Relaxed crystal structures

Sc2C (P-3m1), relaxed in r2SCAN+rVV10:
{"group": "P-3m1", "cell": {"a": 3.33, "c": 5.59}, "sites": [["Sc", "2d", "1/3", "2/3", 0.2195], ["C", "1a", 0, 0, 0]]}

Sc8C5 (C2/m), relaxed in r2SCAN+rVV10:
{"group": "C2/m", "cell": {"a": 11.098, "b": 6.596, "c": 7.935, "beta": 133.64}, "sites": [["Sc", "4i", 0.0184, 0, 0.3186], ["Sc", "4i", 0.4703, 0, 0.6622], ["Sc", "8j", 0.2195, 0.2365, 0.1659], ["C", "2a", 0, 0, 0], ["C", "4h", 0, 0.255, 0.5], ["C", "4i", 0.273, 0, 0.0027]]}

Sc8C5 (R-3m), relaxed in r2SCAN+rVV10:
{"group": "R-3m", "cell": {"a": 6.662, "c": 16.38}, "sites": [["Sc", "6c", 0, 0, 0.2616], ["Sc", "18h", 0.1602, 0.8398, 0.59], ["C", "3a", 0, 0, 0], ["C", "9e", 0.5, 0, 0], ["C", "3b", 0, 0, 0.5]]}

Sc4C5 (Pbam), relaxed in r2SCAN+rVV10:
{"group": "Pbam", "cell": {"a": 6.106, "b": 11.144, "c": 3.372}, "sites": [["Sc", "4g", 0.105, 0.1939, 0], ["Sc", "4h", 0.2409, 0.957, 0.5], ["C", "2a", 0, 0, 0], ["C", "4h", 0.0954, 0.6502, 0.5], ["C", "4h", 0.142, 0.7666, 0.5]]}

Sc4C (P-3m1), relaxed in r2SCAN+rVV10:
{"group": "P-3m1", "cell": {"a": 3.274, "c": 11.224}, "sites": [["Sc", "2d", "1/3", "2/3", 0.11], ["Sc", "2d", "1/3", "2/3", 0.3865], ["C", "1a", 0, 0, 0]]}

Sc8C3N (R-3m), relaxed in r2SCAN+rVV10:
{"group": "R-3m", "cell": {"a": 6.593, "c": 16.305}, "sites": [["Sc", "6c", 0, 0, 0.2433], ["Sc", "18h", 0.1661, 0.8339, 0.5752], ["C", "9d", 0.5, 0, 0.5], ["N", "3b", 0, 0, 0.5]]}

Sc3C (R-3m), relaxed in r2SCAN+rVV10:
{"group": "R-3m", "cell": {"a": 3.313, "c": 25.024}, "sites": [["Sc", "3a", 0, 0, 0], ["Sc", "6c", 0, 0, 0.2158], ["C", "3b", 0, 0, 0.5]]}

Sc3C (R-3m), no spin, relaxed in r2SCAN+rVV10:
{"group": "R-3m", "cell": {"a": 3.31, "c": 24.849}, "sites": [["Sc", "3a", 0, 0, 0], ["Sc", "6c", 0, 0, 0.2161], ["C", "3b", 0, 0, 0.5]]}

Sc5C (R-3m), relaxed in r2SCAN+rVV10:
{"group": "R-3m", "cell": {"a": 3.318, "c": 40.605}, "sites": [["Sc", "3a", 0, 0, 0], ["Sc", "6c", 0, 0, 0.1968], ["Sc", "6c", 0, 0, 0.3985], ["C", "3b", 0, 0, 0.5]]}

Sc4N (C2/c), relaxed in r2SCAN+rVV10:
{"group": "C2/c", "cell": {"a": 6.382, "b": 12.864, "c": 5.703, "beta": 122.89}, "sites": [["Sc", "8f", 0.2293, 0.0586, 0.2164], ["Sc", "8f", 0.2415, 0.1826, 0.7432], ["N", "4e", 0, 0.9361, 0.25]]}

Sc6N5 (C2/m), relaxed in r2SCAN+rVV10:
{"group": "C2/m", "cell": {"a": 5.525, "b": 9.55, "c": 5.523, "beta": 109.64}, "sites": [["Sc", "4i", 0.2391, 0, 0.7615], ["Sc", "8j", 0.2414, 0.1739, 0.2462], ["N", "2a", 0, 0, 0], ["N", "4g", 0, 0.3333, 0], ["N", "4h", 0, 0.1668, 0.5]]}

Sc8N5 (R-3m), relaxed in r2SCAN+rVV10:
{"group": "R-3m", "cell": {"a": 3.206, "c": 63.309}, "sites": [["Sc", "6c", 0, 0, 0.0594], ["Sc", "6c", 0, 0, 0.1894], ["Sc", "6c", 0, 0, 0.3136], ["Sc", "6c", 0, 0, 0.4388], ["N", "3a", 0, 0, 0], ["N", "6c", 0, 0, 0.1247], ["N", "6c", 0, 0, 0.3752]]}

Sc4C5 (P2/m), relaxed in r2SCAN+rVV10:
{"group": "P2/m", "cell": {"a": 6.102, "b": 3.381, "c": 11.103, "beta": 92.28}, "sites": [["Sc", "2m", 0.1002, 0, 0.1968], ["Sc", "2m", 0.3919, 0, 0.693], ["Sc", "2n", 0.242, 0.5, 0.9579], ["Sc", "2n", 0.258, 0.5, 0.4549], ["C", "1a", 0, 0, 0], ["C", "1g", 0.5, 0, 0.5], ["C", "2n", 0.1133, 0.5, 0.6456], ["C", "2n", 0.1404, 0.5, 0.7655], ["C", "2n", 0.3519, 0.5, 0.2605], ["C", "2n", 0.4361, 0.5, 0.1522]]}

Sc3C (P-3m1), relaxed in r2SCAN+rVV10:
{"group": "P-3m1", "cell": {"a": 3.332, "c": 8.129}, "sites": [["Sc", "2d", "1/3", "2/3", 0.15], ["Sc", "1b", 0, 0, 0.5], ["C", "1a", 0, 0, 0]]}

Sc2C (P-3m1), no spin, relaxed in r2SCAN+rVV10:
{"group": "P-3m1", "cell": {"a": 3.315, "c": 5.639}, "sites": [["Sc", "2d", "1/3", "2/3", 0.2183], ["C", "1a", 0, 0, 0]]}
